Relaxed surfaces of WTi4C5 (C2/m)

Miller indices refer to the conventional cell with roughly a = 10.2 Å, b = 3.1 Å, c = 7.5 Å, beta = 119.5°. A slab's termination, or an adsorbate's site, needn't be the most stable one. Unless it was free, the lattice is the bulk crystal's, which may come from another functional.

A (101) slab with C3Ti4W beyond the crystal's formula (C48Ti40W10), relaxed in r2SCAN:
98
Lattice="6.1192 0 0 0 15.3365 0 0 0 23.4254" pbc="T T F"
C 4.589 7.659 7.315
C 1.53 10.715 7.309
C 4.589 13.764 7.33
C 1.53 1.53 7.367
C 4.589 1.535 7.376
C 1.53 4.635 7.358
C 4.589 4.622 7.374
C 1.53 7.641 7.388
C 1.53 13.794 7.371
Ti 3.061 0.035 7.477
Ti 6.117 0.035 7.477
Ti 0.001 3.084 7.488
Ti 3.058 3.084 7.488
Ti 0.075 9.095 7.483
Ti 2.985 9.095 7.483
Ti 0.071 12.367 7.493
Ti 2.989 12.367 7.493
W 3.075 6.111 7.601
W 6.104 6.111 7.601
C 0 3.06 9.538
C 3.059 3.06 9.538
C 3.063 6.12 9.531
C 6.116 6.12 9.531
C 3.063 9.205 9.516
C 6.115 9.205 9.516
Ti 1.53 10.737 9.544
C 3.063 12.267 9.534
C 6.116 12.267 9.534
C 3.062 15.334 9.535
C 6.117 15.334 9.535
W 1.53 1.523 9.612
W 4.589 1.515 9.607
Ti 1.53 4.524 9.635
Ti 4.589 4.519 9.636
Ti 4.589 7.723 9.643
Ti 4.589 10.749 9.637
Ti 1.53 13.82 9.6
Ti 4.589 13.81 9.561
Ti 1.53 7.703 9.659
C 1.53 1.509 11.707
C 4.589 1.512 11.702
Ti 0.001 3.056 11.722
Ti 3.059 3.056 11.722
C 1.53 4.597 11.711
C 4.589 4.594 11.714
Ti 3.061 6.135 11.703
Ti 6.118 6.135 11.703
C 1.53 7.678 11.723
C 4.589 7.681 11.718
Ti 0.005 9.227 11.722
Ti 3.054 9.227 11.722
C 1.53 10.742 11.71
C 4.589 10.731 11.692
W 0 12.264 11.713
W 3.06 12.264 11.713
C 1.53 13.796 11.733
C 4.589 13.785 11.716
Ti 3.065 15.3 11.703
Ti 6.114 15.3 11.703
Ti 1.53 1.468 13.783
Ti 4.589 1.487 13.766
Ti 1.53 4.672 13.79
Ti 4.589 4.666 13.791
W 1.53 7.676 13.818
W 4.589 7.667 13.814
Ti 4.589 10.707 13.826
Ti 1.53 13.778 13.788
C 0.003 3.071 13.894
C 3.056 3.071 13.894
C 0 6.13 13.887
C 3.06 6.13 13.887
C 0.002 9.193 13.89
C 3.057 9.193 13.89
Ti 1.53 10.717 13.864
C 0.003 12.26 13.892
C 3.057 12.26 13.892
Ti 4.589 13.79 13.882
C 0.004 15.322 13.909
C 3.056 15.322 13.909
W 0.015 3.08 15.825
W 3.044 3.08 15.825
Ti 3.134 0.096 15.942
Ti 6.045 0.096 15.942
Ti 3.061 6.106 15.938
Ti 6.118 6.106 15.938
Ti 0.002 9.156 15.948
Ti 3.058 9.156 15.948
Ti 3.13 12.16 15.933
Ti 6.049 12.16 15.933
C 4.589 1.55 16.037
C 1.53 7.655 16.049
C 1.53 1.531 16.11
C 1.53 4.568 16.052
C 4.589 4.556 16.067
C 4.589 7.661 16.058
C 4.589 10.733 16.054
C 1.53 10.763 16.095
C 4.589 13.812 16.116

A (101) slab with C4Ti4W2 beyond the crystal's formula (C54Ti44W12), relaxed in r2SCAN:
110
Lattice="3.0596 0 0 0 30.673 0 0 0 25.5838" pbc="T T F"
C 1.53 19.966 7.339
C 1.53 1.512 7.429
C 1.53 4.571 7.412
C 1.53 7.582 7.373
C 1.53 22.997 7.357
C 1.53 26.085 7.381
C 1.53 29.143 7.399
Ti 0 3.031 7.532
Ti 0 8.92 7.486
Ti 0 18.617 7.467
Ti 0 24.554 7.487
Ti 0 27.596 7.498
Ti 0 30.646 7.495
W 0 6.023 7.638
W 0 21.549 7.582
C 0 15.35 9.438
C 0 9.21 9.477
C 0 12.282 9.501
C 0 18.392 9.486
C 0 21.495 9.525
C 0 24.557 9.535
W 1.53 1.496 9.64
C 0 3.025 9.59
C 0 6.08 9.567
Ti 1.53 10.811 9.593
Ti 1.53 13.809 9.624
W 1.53 16.798 9.635
Ti 1.53 19.89 9.619
Ti 1.53 23.065 9.633
Ti 1.53 26.081 9.574
C 0 27.603 9.563
Ti 1.53 29.145 9.585
C 0 30.648 9.564
Ti 1.53 4.488 9.68
Ti 1.53 7.692 9.666
C 1.53 16.856 11.627
C 1.53 1.498 11.745
Ti 0 6.118 11.73
C 1.53 7.677 11.73
Ti 0 9.234 11.715
C 1.53 10.744 11.672
C 1.53 13.802 11.673
Ti 0 18.421 11.708
C 1.53 19.938 11.69
Ti 0 21.477 11.683
C 1.53 23.014 11.718
Ti 0 24.565 11.714
C 1.53 26.073 11.712
W 0 27.594 11.747
C 1.53 29.118 11.731
Ti 0 3.024 11.776
C 1.53 4.574 11.758
W 0 12.266 11.774
Ti 0 15.278 11.756
Ti 0 30.626 11.766
Ti 1.53 4.647 13.828
W 1.53 7.659 13.81
C 0 15.351 13.825
Ti 1.53 16.901 13.808
C 0 18.427 13.839
Ti 1.53 19.972 13.818
W 1.53 23.004 13.836
Ti 1.53 1.503 13.876
C 0 6.123 13.91
C 0 9.181 13.912
Ti 1.53 10.691 13.869
C 0 12.248 13.854
Ti 1.53 13.807 13.854
C 0 21.48 13.852
C 0 24.525 13.871
Ti 1.53 26.033 13.87
C 0 27.584 13.865
Ti 1.53 29.121 13.9
C 0 30.659 13.894
C 0 3.069 13.956
W 0 3.127 15.949
Ti 0 12.233 15.918
Ti 0 15.437 15.903
W 0 18.429 15.944
Ti 0 0.034 15.965
Ti 0 6.116 15.96
Ti 0 9.114 15.991
C 1.53 13.844 16.017
C 1.53 16.9 15.994
C 1.53 19.95 16.02
Ti 0 21.453 15.999
C 1.53 22.995 16.021
Ti 0 24.517 16.01
C 1.53 26.041 16.049
Ti 0 27.532 15.951
C 1.53 1.532 16.097
C 1.53 4.575 16.146
C 1.53 7.643 16.083
C 1.53 10.715 16.107
C 1.53 29.103 16.059
W 1.53 13.902 17.946
W 1.53 29.049 18.002
Ti 1.53 1.308 18.117
Ti 1.53 11.004 18.098
Ti 1.53 16.894 18.052
Ti 1.53 19.951 18.089
Ti 1.53 23.002 18.086
Ti 1.53 26.044 18.097
C 0 12.343 18.211
C 0 15.354 18.172
C 0 18.413 18.155
C 0 21.455 18.185
C 0 24.512 18.202
C 0 27.6 18.226
C 0 30.632 18.245
